Relaxed point defects in SrSn2O3 (Pcca)

Each is one defect in a periodic cell, named by the atoms that it adds and removes. Nearby atoms may have rearranged, and its site needn't be the most stable one. Unless it was free, the lattice is the bulk crystal's, which may come from another functional.

Al in place of one Sn atom (AlO48Sn31Sr16, charge -1), relaxed in r2SCAN+rVV10:
96
Lattice="0 9.6402 -9.831 0 9.6402 9.831 11.3722 9.6402 0" pbc="T T T"
Sr 1.452 9.671 -8.587
O 8.484 17.62 -7.394
O 0.032 11.177 -7.274
Sr 4.232 9.636 -6.158
Sr 9.942 19.172 -6.17
Sn 6.382 12.42 -5.797
Sn 7.743 16.436 -5.812
Al 0.656 11.956 -5.737
O 2.284 11.14 -5.461
O 0.407 7.959 -5.397
O 6.086 17.67 -5.413
O 3.253 8.013 -4.455
O 5.181 11.226 -4.481
O 10.991 20.686 -4.48
O 8.925 17.622 -4.446
O 3.243 17.681 -4.426
Sn 3.406 12.44 -4.153
Sn 9.406 22.07 -4.182
Sn 9.263 12.417 -4.025
Sn 10.604 16.421 -4.026
Sn 4.921 16.487 -4.021
Sr 1.431 9.542 -3.672
Sr 7.077 9.664 -3.697
Sr 7.14 19.278 -3.723
O 5.672 8.064 -2.463
O 2.792 11.233 -2.501
O 11.347 17.62 -2.454
O 5.698 17.702 -2.471
O 8.58 20.859 -2.523
O 8.525 11.234 -2.432
Sr 4.266 19.297 -1.255
Sr 9.958 19.278 -1.261
Sr 4.261 9.678 -1.242
Sr 9.974 9.688 -1.174
Sn 7.805 22.062 -0.99
Sn 2.073 2.796 -0.885
Sn 0.751 6.833 -0.864
Sn 6.438 6.876 -0.89
Sn 2.069 12.432 -0.93
Sn 0.745 16.522 -0.868
Sn 6.445 16.504 -0.9
Sn 7.807 12.434 -0.831
O 2.426 8.073 -0.512
O 8.118 8.088 -0.491
O 0.402 11.219 -0.498
O 6.105 11.232 -0.466
O 2.432 17.725 -0.493
O 8.121 17.706 -0.499
O 6.112 20.866 -0.536
O 0.42 1.61 -0.404
O 3.241 11.234 0.45
O 8.943 20.86 0.436
O 5.266 8.086 0.472
O 5.277 17.715 0.465
O 10.962 17.699 0.485
O 3.278 20.878 0.454
O 10.959 27.36 0.523
O 8.947 11.228 0.555
Sn 4.961 22.077 0.844
Sn 9.277 26.125 0.848
Sn 3.592 6.871 0.873
Sn 4.918 12.427 0.892
Sn 3.601 16.502 0.853
Sn 9.279 16.495 0.885
Sn 10.607 22.055 0.873
Sn 10.639 12.455 1.053
Sr 1.42 9.647 1.204
Sr 7.103 9.648 1.243
Sr 7.113 19.302 1.196
O 2.815 8.047 2.447
O 2.836 17.659 2.442
O 8.513 17.699 2.447
O 5.67 20.869 2.43
O 5.652 11.22 2.458
O 11.353 20.851 2.452
Sr 4.257 9.612 3.695
Sr 9.943 19.257 3.703
Sn 2.072 6.798 4.019
Sn 0.738 12.401 4.023
Sn 6.47 12.398 4.028
Sn 2.103 16.44 4.005
Sn 7.759 16.498 4.024
O 8.132 11.161 4.349
O 2.42 11.197 4.415
O 6.077 17.706 4.428
O 8.087 20.861 4.444
O 0.388 7.997 4.455
O 5.277 11.197 5.401
O 8.908 17.71 5.393
O 10.946 20.847 5.4
Sn 3.592 12.403 5.784
Sn 4.944 16.484 5.799
Sn 10.564 16.469 5.852
Sr 1.413 9.606 6.125
O 2.809 11.228 7.358
O 11.353 17.711 7.402

Al in place of one Sn atom (AlO48Sn31Sr16, charge +1), relaxed in r2SCAN+rVV10:
96
Lattice="0 9.6402 -9.831 0 9.6402 9.831 11.3722 9.6402 0" pbc="T T T"
O 8.47 17.593 -7.426
O 0.098 11.235 -7.277
Sr 9.878 19.139 -6.222
Sn 6.436 12.413 -5.807
Sn 7.729 16.4 -5.839
Al 0.797 11.503 -5.744
O 0.429 8.125 -5.363
O 2.425 11.194 -5.378
O 6.078 17.63 -5.413
O 8.161 20.777 -5.426
O 8.919 17.627 -4.493
O 11.066 20.789 -4.472
O 3.252 8.024 -4.436
O 5.25 11.226 -4.423
Sn 10.609 16.456 -4.067
Sn 9.327 22.005 -4.105
Sn 3.595 12.439 -4.007
Sn 9.292 12.407 -4.028
Sn 4.901 16.434 -4.045
Sr 7.116 19.21 -3.706
Sr 1.506 9.46 -3.463
O 5.665 8.047 -2.458
O 2.867 11.238 -2.45
O 5.653 17.649 -2.484
O 8.567 20.855 -2.521
O 8.53 11.235 -2.432
O 11.283 17.608 -2.436
Sr 4.314 9.68 -1.196
Sr 9.968 9.661 -1.215
Sr 4.277 19.28 -1.25
Sr 9.935 19.269 -1.207
Sn 2.101 2.799 -0.916
Sn 6.433 6.853 -0.896
Sn 2.094 12.433 -0.873
Sn 7.811 12.438 -0.851
Sn 0.749 16.485 -0.896
Sn 6.422 16.479 -0.897
Sn 7.782 22.063 -0.946
Sn 0.714 6.825 -0.848
O 2.394 8.098 -0.579
O 8.114 8.073 -0.521
O 0.422 11.206 -0.51
O 6.125 11.251 -0.46
O 2.433 17.692 -0.511
O 8.101 17.692 -0.507
O 6.108 20.862 -0.517
O 0.395 1.647 -0.422
O 3.264 20.87 0.448
O 8.928 20.873 0.449
O 5.257 8.062 0.481
O 3.261 11.228 0.495
O 8.988 11.221 0.548
O 5.268 17.697 0.468
O 10.942 17.697 0.501
O 10.953 27.34 0.492
Sn 3.565 6.844 0.795
Sn 9.271 26.096 0.813
Sn 4.937 12.431 0.921
Sn 3.595 16.495 0.877
Sn 9.252 16.489 0.881
Sn 4.946 22.063 0.869
Sn 10.616 22.06 0.864
Sn 10.634 12.459 0.961
Sr 1.416 9.638 1.208
Sr 7.111 9.629 1.207
Sr 1.447 19.269 1.15
Sr 7.1 19.281 1.199
O 2.797 7.981 2.404
O 2.838 17.71 2.444
O 8.499 17.683 2.447
O 5.679 20.857 2.449
O 11.351 20.853 2.436
O 5.684 11.192 2.464
Sr 4.253 9.56 3.654
Sr 4.293 19.246 3.701
Sr 9.939 19.259 3.684
Sn 2.023 6.788 3.966
Sn 6.452 12.347 4.045
Sn 0.758 12.388 4.014
Sn 2.064 16.508 4
Sn 7.763 16.483 4.023
O 0.38 8.01 4.411
O 2.433 11.16 4.396
O 6.09 17.681 4.446
O 8.109 20.847 4.443
O 3.211 7.957 5.33
O 5.276 11.13 5.39
O 8.923 17.69 5.395
O 10.961 20.83 5.39
Sn 3.599 12.362 5.767
Sn 4.932 16.468 5.811
Sn 10.589 16.487 5.815
Sr 1.423 9.584 6.094
Sr 7.115 19.272 6.151
O 2.809 11.198 7.353
O 11.357 17.69 7.375

Al in place of one Sn atom (AlO48Sn31Sr16, atomic moments summing to 0.4 μB), relaxed in r2SCAN+rVV10:
96
Lattice="0 9.6402 -9.831 0 9.6402 9.831 11.3722 9.6402 0" pbc="T T T"
O 8.498 17.623 -7.391
O 0.062 11.208 -7.274
Sr 9.953 19.163 -6.18
Al 0.743 11.861 -5.754
Sn 6.411 12.417 -5.798
Sn 7.748 16.433 -5.814
O 0.418 7.994 -5.375
O 2.342 11.137 -5.43
O 6.088 17.654 -5.401
O 8.156 20.785 -5.442
O 5.218 11.22 -4.453
O 8.938 17.632 -4.456
O 11.038 20.748 -4.507
O 3.261 8.016 -4.44
Sn 3.491 12.414 -4.094
Sn 9.377 22.015 -4.127
Sn 9.281 12.419 -4.027
Sn 10.61 16.427 -4.023
Sn 4.912 16.465 -4.026
Sr 7.101 9.652 -3.682
Sr 7.135 19.24 -3.706
Sr 1.458 9.526 -3.626
O 5.684 8.052 -2.458
O 2.828 11.212 -2.481
O 5.679 17.676 -2.469
O 8.591 20.847 -2.518
O 8.535 11.238 -2.435
O 11.342 17.626 -2.443
Sr 4.285 9.659 -1.225
Sr 9.976 9.685 -1.188
Sr 4.28 19.292 -1.249
Sr 9.953 19.26 -1.225
Sn 7.807 22.052 -0.961
Sn 2.098 2.799 -0.891
Sn 0.746 6.831 -0.853
Sn 6.454 6.868 -0.887
Sn 2.087 12.41 -0.909
Sn 0.754 16.522 -0.869
Sn 6.434 16.494 -0.888
Sn 7.809 12.429 -0.84
O 2.428 8.065 -0.518
O 8.13 8.082 -0.497
O 0.414 11.201 -0.497
O 6.12 11.226 -0.462
O 2.439 17.726 -0.493
O 8.116 17.697 -0.494
O 6.123 20.86 -0.524
O 0.42 1.632 -0.401
O 8.944 20.859 0.447
O 5.279 8.073 0.481
O 3.26 11.217 0.47
O 8.97 11.231 0.549
O 5.275 17.713 0.476
O 10.959 17.693 0.498
O 3.283 20.873 0.46
O 10.968 27.371 0.518
Sn 9.29 26.131 0.845
Sn 3.6 6.853 0.856
Sn 4.933 12.421 0.901
Sn 3.599 16.501 0.865
Sn 9.272 16.49 0.886
Sn 4.968 22.067 0.859
Sn 10.623 22.052 0.871
Sn 10.642 12.447 1.017
Sr 1.426 9.634 1.212
Sr 7.123 9.636 1.237
Sr 1.463 19.302 1.223
Sr 7.111 19.289 1.204
O 2.826 8.021 2.441
O 5.681 20.861 2.444
O 11.365 20.85 2.45
O 5.679 11.206 2.464
O 2.84 17.676 2.452
O 8.518 17.693 2.451
Sr 4.269 9.596 3.683
Sr 4.266 19.26 3.691
Sr 9.943 19.267 3.699
Sn 2.057 6.81 4.01
Sn 0.757 12.401 4.022
Sn 6.475 12.375 4.035
Sn 2.101 16.453 4.012
Sn 7.77 16.496 4.028
O 0.392 8.029 4.444
O 2.436 11.187 4.412
O 6.093 17.698 4.438
O 8.101 20.857 4.444
O 3.236 8.018 5.379
O 5.291 11.17 5.397
O 8.922 17.705 5.398
O 10.959 20.847 5.397
Sn 3.611 12.389 5.778
Sn 4.95 16.476 5.806
Sn 10.588 16.494 5.84
Sr 1.426 9.615 6.122
O 2.824 11.223 7.36
O 11.364 17.717 7.394

Al in place of one Sn atom (AlO24Sn15Sr8, charge +1), relaxed in HSE06:
48
Lattice="5.6861 9.6402 0 5.6861 -9.6402 0 5.6861 0 -9.831" pbc="T T T"
O 8.948 1.668 -9.387
O 10.934 -1.548 -9.342
O 14.673 1.666 -9.293
O 10.922 8.109 -9.325
Sn 14.914 -2.761 -9.051
Sn 10.64 -6.752 -8.862
Sn 9.252 -2.737 -8.932
Sn 10.637 2.829 -8.933
Sr 7.132 0.047 -8.683
Sr 12.78 0.038 -8.656
O 14.121 -1.649 -7.435
O 8.5 -1.515 -7.375
O 11.361 1.59 -7.375
O 5.778 1.641 -7.273
Sr 4.172 -0.112 -6.207
Sr 9.973 -0.01 -6.109
Sn 7.683 6.795 -5.864
Sn 7.74 -2.726 -5.824
Sn 12.138 2.778 -5.819
Al 6.466 1.913 -5.737
O 8.146 -8.08 -5.416
O 11.749 -1.621 -5.377
O 8.096 1.621 -5.364
O 6.099 -1.489 -5.35
O 5.355 1.568 -4.473
O 8.892 7.977 -4.538
O 8.927 -1.59 -4.431
O 10.951 1.62 -4.439
Sn 9.305 -6.862 -4.091
Sn 4.912 -2.785 -4.064
Sn 10.593 -2.775 -3.973
Sn 9.295 2.83 -3.995
Sr 12.803 -0.016 -3.725
Sr 7.194 -0.139 -3.474
O 2.858 1.619 -2.503
O 5.582 -1.613 -2.445
O 11.35 -1.536 -2.437
O 8.56 1.633 -2.435
Sr 4.251 0.047 -1.193
Sr 10.004 0.095 -1.165
Sn 7.807 -6.781 -0.931
Sn 6.38 -2.766 -0.866
Sn 7.805 2.841 -0.862
Sn 6.409 6.898 -0.87
O 8.07 -1.512 -0.578
O 2.408 -1.549 -0.482
O 6.124 1.645 -0.486
O 6.102 -7.912 -0.408

Al in place of one Sn atom (AlO24Sn15Sr8, atomic moments summing to 0.3 μB), loosely relaxed in HSE06:
48
Lattice="5.6861 9.6402 0 5.6861 -9.6402 0 5.6861 0 -9.831" pbc="T T T"
O 8.956 1.671 -9.398
O 10.947 -1.529 -9.331
O 14.661 1.673 -9.319
O 10.941 8.136 -9.32
Sn 9.264 -2.732 -8.953
Sn 14.941 -2.734 -9.008
Sn 10.63 2.832 -8.921
Sn 10.659 -6.786 -8.805
Sr 7.149 0.078 -8.625
Sr 12.806 0.062 -8.622
O 8.495 -1.568 -7.373
O 14.151 -1.617 -7.406
O 11.332 1.582 -7.367
O 5.734 1.58 -7.27
Sr 4.251 -0.113 -6.156
Sr 9.947 -0.04 -6.111
Sn 7.77 -2.812 -5.823
Sn 12.103 2.755 -5.788
Sn 7.724 6.793 -5.844
Al 6.406 2.222 -5.739
O 8.115 -8.099 -5.437
O 6.086 -1.656 -5.352
O 11.756 -1.649 -5.366
O 8.012 1.518 -5.41
O 5.321 1.486 -4.501
O 8.91 7.972 -4.479
O 8.926 -1.639 -4.441
O 10.903 1.582 -4.449
Sn 9.339 -6.893 -4.127
Sn 9.172 2.782 -4.095
Sn 4.902 -2.832 -4.001
Sn 10.606 -2.801 -3.961
Sr 12.807 -0.022 -3.736
Sr 7.142 -0.106 -3.623
O 2.853 1.595 -2.509
O 8.507 1.605 -2.465
O 5.619 -1.601 -2.437
O 11.351 -1.527 -2.433
Sr 4.273 0.06 -1.206
Sr 9.99 0.112 -1.181
Sn 7.795 -6.805 -0.952
Sn 6.41 -2.74 -0.851
Sn 7.807 2.832 -0.89
Sn 6.417 6.93 -0.857
O 2.421 -1.524 -0.479
O 8.096 -1.508 -0.527
O 6.119 1.657 -0.46
O 6.112 -7.94 -0.404

Al in place of one Sn atom (AlO24Sn15Sr8, charge -1), loosely relaxed in HSE06:
48
Lattice="5.6861 9.6402 0 5.6861 -9.6402 0 5.6861 0 -9.831" pbc="T T T"
O 8.966 1.64 -9.402
O 10.962 -1.54 -9.347
O 14.651 1.656 -9.313
O 10.957 8.121 -9.329
Sn 9.27 6.907 -8.976
Sn 9.286 -2.743 -8.947
Sn 10.626 2.815 -8.934
Sn 10.671 -6.793 -8.78
Sr 7.15 0.077 -8.608
Sr 12.802 0.058 -8.613
O 8.526 -1.567 -7.372
O 14.162 -1.6 -7.391
O 11.328 1.59 -7.368
O 5.723 1.543 -7.268
Sr 4.253 -0.078 -6.135
Sr 9.934 -0.006 -6.094
Sn 7.799 -2.811 -5.813
Sn 12.089 2.785 -5.78
Sn 7.765 6.789 -5.81
Al 6.331 2.355 -5.737
O 8.099 -8.065 -5.459
O 6.097 -1.658 -5.379
O 11.776 -1.649 -5.367
O 7.965 1.546 -5.434
O 5.291 1.452 -4.478
O 10.876 1.623 -4.459
O 8.94 -1.617 -4.442
O 8.93 8.007 -4.434
Sn 9.37 -6.825 -4.171
Sn 9.095 2.821 -4.128
Sn 4.929 -2.817 -4.008
Sn 10.616 -2.799 -3.962
Sr 12.804 0.022 -3.751
Sr 7.123 -0.057 -3.671
O 2.854 1.598 -2.51
O 8.5 1.612 -2.471
O 5.661 -1.593 -2.443
O 11.377 -1.505 -2.436
Sr 4.277 0.059 -1.238
Sr 9.989 0.116 -1.18
Sn 7.792 -6.825 -0.961
Sn 6.438 -2.743 -0.864
Sn 7.819 2.824 -0.881
Sn 6.432 6.938 -0.872
O 2.441 -1.537 -0.471
O 8.118 -1.519 -0.501
O 6.123 1.644 -0.462
O 6.122 -7.976 -0.405

B in place of one Sn atom (BO24Sn15Sr8, charge -1), loosely relaxed in r2SCAN+rVV10:
48
Lattice="5.6861 9.6402 0 5.6861 -9.6402 0 5.6861 0 -9.831" pbc="T T T"
O 8.99 2.038 -9.534
Sn 14.949 -2.438 -9.367
O 14.779 1.887 -9.415
O 10.971 8.51 -9.25
O 10.989 -1.109 -9.184
Sn 9.351 -2.462 -9.003
Sn 10.721 -6.666 -8.713
Sr 7.368 0.398 -8.613
Sn 10.572 3.102 -8.605
Sr 12.989 0.516 -8.217
O 14.054 -1.72 -7.615
O 8.456 -1.498 -7.344
O 5.761 1.522 -7.132
O 11.056 1.768 -7.048
Sr 4.483 -0.612 -6.387
Sn 7.724 6.529 -6.106
Sr 10.13 -0.232 -5.992
Sn 7.9 -2.971 -5.879
O 14.015 0.855 -5.778
B 6.31 1.455 -5.836
O 7.701 1.436 -5.673
O 11.824 -1.98 -5.323
O 6.207 -1.988 -5.198
Sn 11.269 2.729 -4.999
O 5.495 1.129 -4.774
Sn 9.008 -7.161 -4.718
O 9.018 7.531 -4.708
O 9.005 -1.835 -4.43
Sn 8.259 3.139 -4.305
O 11.005 0.924 -4.018
Sn 4.965 -3.02 -3.804
Sn 10.672 -2.971 -3.788
Sr 13.094 -0.357 -3.776
Sr 7.279 -0.259 -3.589
O 2.872 1.606 -2.706
O 8.237 1.798 -2.556
O 5.52 -1.488 -2.383
O 11.417 -1.592 -2.345
Sr 10.17 0.496 -1.546
Sn 7.829 -6.634 -1.241
Sr 4.489 0.457 -1.188
Sn 7.809 3.053 -0.892
Sn 6.424 -2.385 -0.683
O 8.083 -1.058 -0.701
Sn 6.507 7.165 -0.627
O 2.533 -1.193 -0.496
O 6.187 -7.685 -0.373
O 6.178 2.007 -0.11

B in place of one Sn atom (BO24Sn15Sr8, charge +1), loosely relaxed in HSE06:
48
Lattice="5.6861 9.6402 0 5.6861 -9.6402 0 5.6861 0 -9.831" pbc="T T T"
O 8.982 1.807 -9.459
O 10.939 -1.419 -9.279
O 14.713 1.808 -9.31
O 10.927 8.287 -9.268
Sn 14.935 -2.653 -9.104
Sn 9.258 -2.672 -9.001
Sn 10.654 2.928 -8.892
Sn 10.682 -6.694 -8.688
Sr 7.235 0.191 -8.615
Sr 12.852 0.172 -8.619
O 14.091 -1.651 -7.455
O 8.456 -1.583 -7.39
O 11.298 1.61 -7.359
O 5.884 1.559 -7.033
Sr 4.284 -0.285 -6.222
Sr 10.006 -0.15 -6.152
Sn 7.69 6.734 -5.899
Sn 7.769 -2.868 -5.848
Sn 12.084 2.71 -5.757
B 6.417 1.556 -5.748
O 8.139 -8.186 -5.493
O 7.779 1.404 -5.507
O 6.093 -1.747 -5.285
O 11.762 -1.701 -5.336
O 5.52 1.434 -4.671
O 8.945 -1.7 -4.471
O 10.806 1.538 -4.472
O 8.909 7.889 -4.541
Sn 9.397 -6.944 -4.278
Sn 9.074 2.749 -4.182
Sn 4.877 -2.89 -3.938
Sn 10.616 -2.813 -3.894
Sr 12.859 -0.086 -3.745
Sr 7.218 -0.24 -3.533
O 2.913 1.645 -2.598
O 8.482 1.65 -2.5
O 5.563 -1.604 -2.399
O 11.335 -1.481 -2.401
Sr 4.318 0.159 -1.185
Sr 10.053 0.255 -1.177
Sn 7.836 -6.703 -1.024
Sn 7.826 2.933 -0.922
Sn 6.399 -2.662 -0.778
Sn 6.413 7.032 -0.789
O 8.082 -1.372 -0.587
O 2.428 -1.405 -0.49
O 6.158 1.777 -0.437
O 6.14 -7.77 -0.296

B in place of one Sn atom (BO24Sn15Sr8, atomic moments summing to 0.4 μB), loosely relaxed in HSE06:
48
Lattice="5.6861 9.6402 0 5.6861 -9.6402 0 5.6861 0 -9.831" pbc="T T T"
O 8.975 1.797 -9.506
O 10.928 8.198 -9.286
O 10.921 -1.46 -9.241
O 14.748 1.739 -9.217
Sn 14.923 -2.679 -9.031
Sn 10.632 2.92 -8.978
Sn 9.252 -2.71 -8.903
Sr 7.161 0.201 -8.789
Sr 12.822 0.14 -8.582
Sn 10.305 -6.531 -8.133
O 14.125 -1.615 -7.392
O 8.404 -1.509 -7.392
O 11.272 1.646 -7.399
O 5.976 1.526 -7.039
Sr 4.243 -0.195 -6.132
Sr 9.944 -0.045 -6.148
Sn 7.716 -2.778 -5.835
B 6.481 1.576 -5.753
Sn 12.106 2.762 -5.825
Sn 7.67 6.849 -5.802
O 8.084 -8.164 -5.492
O 7.835 1.443 -5.463
O 11.741 -1.569 -5.325
O 6.047 -1.667 -5.239
O 5.57 1.521 -4.697
O 8.905 -1.623 -4.459
O 10.8 1.649 -4.512
Sn 9.46 -6.851 -4.406
O 8.882 7.974 -4.439
Sn 9.086 2.805 -4.136
Sn 10.586 -2.775 -3.971
Sn 4.848 -2.842 -3.91
Sr 12.775 0.088 -3.559
Sr 7.183 -0.169 -3.49
O 3.231 1.689 -2.738
O 8.523 1.666 -2.462
O 5.582 -1.608 -2.363
O 11.29 -1.586 -2.409
O 6.576 -8.521 -1.185
Sn 7.763 -6.89 -1.223
Sr 4.276 0.109 -1.178
Sr 10.055 0.197 -1.163
Sn 7.886 2.885 -0.836
Sn 6.392 6.935 -0.813
Sn 6.387 -2.7 -0.745
O 2.454 -1.582 -0.472
O 8.063 -1.425 -0.521
O 6.192 1.722 -0.455

B in place of one Sn atom (BO24Sn15Sr8, charge -1), loosely relaxed in HSE06:
48
Lattice="5.6861 9.6402 0 5.6861 -9.6402 0 5.6861 0 -9.831" pbc="T T T"
O 8.994 2.043 -9.546
Sn 14.942 -2.439 -9.355
O 14.775 1.921 -9.429
O 10.965 8.49 -9.272
O 10.978 -1.126 -9.209
Sn 9.338 -2.462 -9.008
Sn 10.72 -6.662 -8.711
Sr 7.369 0.398 -8.62
Sn 10.567 3.091 -8.596
Sr 12.998 0.523 -8.222
O 14.068 -1.723 -7.599
O 8.471 -1.502 -7.346
O 5.78 1.523 -7.13
O 11.045 1.765 -7.047
Sr 4.48 -0.598 -6.358
Sn 7.734 6.529 -6.089
Sr 10.134 -0.235 -5.981
Sn 7.904 -2.971 -5.887
O 14.027 0.868 -5.761
B 6.316 1.461 -5.834
O 7.703 1.45 -5.661
O 11.826 -2 -5.319
O 6.208 -2.007 -5.197
Sn 11.266 2.732 -5.001
O 5.506 1.138 -4.781
Sn 8.99 -7.156 -4.704
O 9.023 7.52 -4.699
O 9.002 -1.85 -4.44
Sn 8.264 3.142 -4.297
O 11.017 0.93 -4.033
Sn 4.972 -3.022 -3.803
Sn 10.672 -2.978 -3.798
Sr 13.08 -0.349 -3.791
Sr 7.273 -0.253 -3.604
O 2.87 1.61 -2.701
O 8.233 1.806 -2.55
O 11.419 -1.609 -2.355
O 5.529 -1.485 -2.391
Sr 10.18 0.504 -1.542
Sn 7.836 -6.635 -1.242
Sr 4.487 0.458 -1.187
Sn 7.795 3.062 -0.902
Sn 6.413 -2.385 -0.695
O 8.08 -1.084 -0.691
Sn 6.492 7.155 -0.637
O 2.512 -1.208 -0.483
O 6.19 -7.663 -0.36
O 6.178 2.021 -0.101

Sc in place of one Sn atom (O24ScSn15Sr8, charge +1), loosely relaxed in r2SCAN+rVV10:
48
Lattice="5.6861 9.6402 0 5.6861 -9.6402 0 5.6861 0 -9.831" pbc="T T T"
O 10.95 -1.585 -9.342
O 8.929 1.611 -9.348
O 14.641 1.611 -9.327
O 10.94 8.063 -9.333
Sn 10.614 -6.81 -8.952
Sn 9.26 6.838 -8.979
Sn 9.262 -2.779 -8.937
Sn 10.628 2.795 -8.943
Sr 7.098 0.006 -8.628
Sr 12.787 -0.006 -8.626
O 8.506 -1.566 -7.372
O 14.173 -1.634 -7.383
O 11.378 1.582 -7.374
O 5.724 1.661 -7.339
Sr 4.244 -0.036 -6.18
Sr 9.963 -0.015 -6.143
Sn 7.755 -2.771 -5.81
Sc 6.486 2.538 -5.776
Sn 12.141 2.79 -5.826
Sn 7.714 6.823 -5.835
O 8.141 -8.064 -5.4
O 6.08 -1.561 -5.386
O 11.763 -1.6 -5.395
O 8.129 1.606 -5.394
O 5.342 1.623 -4.476
O 8.898 8.005 -4.495
O 8.929 -1.579 -4.425
O 10.967 1.607 -4.43
Sn 9.28 -6.85 -4.054
Sn 4.911 -2.801 -4.045
Sn 10.595 -2.782 -4.005
Sn 9.318 2.801 -3.986
Sr 12.795 -0.012 -3.694
Sr 7.128 -0.056 -3.626
O 5.632 -1.6 -2.463
O 11.36 -1.581 -2.452
O 2.868 1.604 -2.484
O 8.547 1.594 -2.455
Sr 4.253 0.003 -1.196
Sr 9.956 0.006 -1.205
Sn 7.792 -6.826 -0.902
Sn 6.41 -2.795 -0.89
Sn 7.775 2.802 -0.883
Sn 6.427 6.852 -0.878
O 6.089 -8.004 -0.47
O 2.414 -1.572 -0.483
O 8.1 -1.581 -0.514
O 6.105 1.59 -0.493

Sc in place of one Sn atom (O24ScSn15Sr8, charge -1), loosely relaxed in r2SCAN+rVV10:
48
Lattice="5.6861 9.6402 0 5.6861 -9.6402 0 5.6861 0 -9.831" pbc="T T T"
O 10.966 -1.69 -9.389
O 8.943 1.454 -9.353
O 14.623 1.475 -9.26
O 10.958 7.963 -9.345
Sn 10.619 -6.838 -9.05
Sn 10.618 2.693 -9.012
Sn 9.306 -2.88 -8.889
Sn 9.286 6.76 -8.88
Sr 7.092 -0.103 -8.623
Sr 12.749 -0.118 -8.612
O 5.736 1.566 -7.43
O 11.395 1.554 -7.396
O 14.2 -1.652 -7.325
O 8.585 -1.587 -7.344
Sr 4.185 0.067 -6.192
Sr 9.933 0.07 -6.105
Sc 6.446 2.561 -5.92
Sn 12.127 2.85 -5.881
Sn 7.786 -2.723 -5.736
Sn 7.784 6.865 -5.686
O 6.109 -1.428 -5.462
O 8.104 -7.975 -5.394
O 11.791 -1.523 -5.372
O 8.155 1.749 -5.358
O 5.303 1.72 -4.543
O 10.974 1.699 -4.452
O 8.943 -1.468 -4.385
O 8.965 8.198 -4.383
Sn 9.271 -6.743 -4.053
Sn 4.97 -2.713 -4.114
Sn 10.599 -2.743 -4.025
Sn 9.318 2.878 -3.915
Sr 7.086 0.085 -3.668
Sr 12.77 0.094 -3.67
O 5.74 -1.592 -2.486
O 2.926 1.607 -2.477
O 11.416 -1.573 -2.445
O 8.572 1.578 -2.415
Sr 4.225 -0.111 -1.242
Sr 9.922 -0.082 -1.18
Sn 7.779 -6.92 -0.863
Sn 6.453 -2.877 -0.941
Sn 6.45 6.788 -0.913
Sn 7.798 2.72 -0.789
O 6.112 -8.176 -0.52
O 6.101 1.442 -0.517
O 2.433 -1.679 -0.447
O 8.133 -1.696 -0.44

Sc in place of one Sn atom (O24ScSn15Sr8, atomic moments summing to 0.4 μB), relaxed in r2SCAN+rVV10:
48
Lattice="5.6861 9.6402 0 5.6861 -9.6402 0 5.6861 0 -9.831" pbc="T T T"
O 10.964 -1.701 -9.389
O 10.955 7.946 -9.35
O 8.941 1.478 -9.335
O 14.634 1.485 -9.284
Sn 10.626 -6.872 -9.031
Sn 10.628 2.702 -9.002
Sn 9.295 -2.867 -8.877
Sn 9.28 6.759 -8.888
Sr 7.079 -0.103 -8.624
Sr 12.749 -0.117 -8.612
O 5.74 1.596 -7.418
O 11.407 1.565 -7.397
O 8.582 -1.575 -7.344
O 14.208 -1.645 -7.336
Sr 4.196 0.065 -6.189
Sr 9.932 0.084 -6.11
Sc 6.461 2.573 -5.887
Sn 12.139 2.847 -5.876
Sn 7.781 -2.707 -5.75
Sn 7.763 6.868 -5.721
O 8.123 -7.971 -5.385
O 11.78 -1.524 -5.394
O 6.105 -1.442 -5.44
O 8.163 1.754 -5.352
O 5.307 1.724 -4.528
O 10.986 1.701 -4.45
O 8.936 -1.473 -4.384
O 8.944 8.158 -4.411
Sn 4.951 -2.713 -4.105
Sn 9.276 -6.763 -4.023
Sn 10.602 -2.733 -4.035
Sn 9.336 2.877 -3.916
Sr 7.086 0.084 -3.654
Sr 12.767 0.083 -3.678
O 5.725 -1.593 -2.488
O 11.417 -1.586 -2.455
O 2.917 1.594 -2.465
O 8.589 1.582 -2.418
Sr 4.222 -0.109 -1.226
Sr 9.925 -0.098 -1.194
Sn 6.444 -2.871 -0.949
Sn 2.107 2.72 -0.862
Sn 6.443 6.777 -0.92
Sn 7.788 2.718 -0.814
O 6.109 -8.153 -0.522
O 8.124 -1.703 -0.451
O 6.106 1.459 -0.52
O 2.432 -1.695 -0.445

Sc in place of one Sn atom (O24ScSn15Sr8, charge +1), relaxed in HSE06:
48
Lattice="5.6861 9.6402 0 5.6861 -9.6402 0 5.6861 0 -9.831" pbc="T T T"
O 10.946 -1.594 -9.353
O 8.934 1.628 -9.36
O 14.642 1.627 -9.341
O 10.937 8.054 -9.342
Sn 10.613 -6.81 -8.954
Sn 9.258 6.839 -8.98
Sn 9.259 -2.773 -8.933
Sn 10.632 2.796 -8.936
Sr 7.102 0.011 -8.644
Sr 12.786 -0.005 -8.641
O 8.508 -1.557 -7.371
O 14.171 -1.636 -7.384
O 11.376 1.574 -7.374
O 5.72 1.663 -7.342
Sr 4.244 -0.047 -6.162
Sr 9.963 -0.012 -6.126
Sn 7.759 -2.771 -5.817
Sc 6.483 2.512 -5.783
Sn 12.139 2.78 -5.83
Sn 7.716 6.824 -5.838
O 8.14 -8.061 -5.392
O 6.084 -1.575 -5.375
O 11.765 -1.615 -5.386
O 8.13 1.629 -5.385
O 5.335 1.646 -4.483
O 8.902 7.978 -4.502
O 8.93 -1.592 -4.437
O 10.971 1.617 -4.435
Sn 9.262 -6.856 -4.043
Sn 4.92 -2.805 -4.04
Sn 10.596 -2.78 -4.001
Sn 9.324 2.797 -3.98
Sr 12.799 -0.019 -3.707
Sr 7.131 -0.058 -3.641
O 5.633 -1.594 -2.464
O 11.357 -1.576 -2.454
O 2.861 1.599 -2.48
O 8.549 1.592 -2.456
Sr 4.254 0.006 -1.185
Sr 9.957 0.009 -1.191
Sn 7.794 -6.823 -0.903
Sn 6.407 -2.789 -0.894
Sn 7.777 2.801 -0.889
Sn 6.423 6.859 -0.883
O 6.093 -7.987 -0.46
O 2.411 -1.581 -0.472
O 8.097 -1.59 -0.504
O 6.107 1.606 -0.48
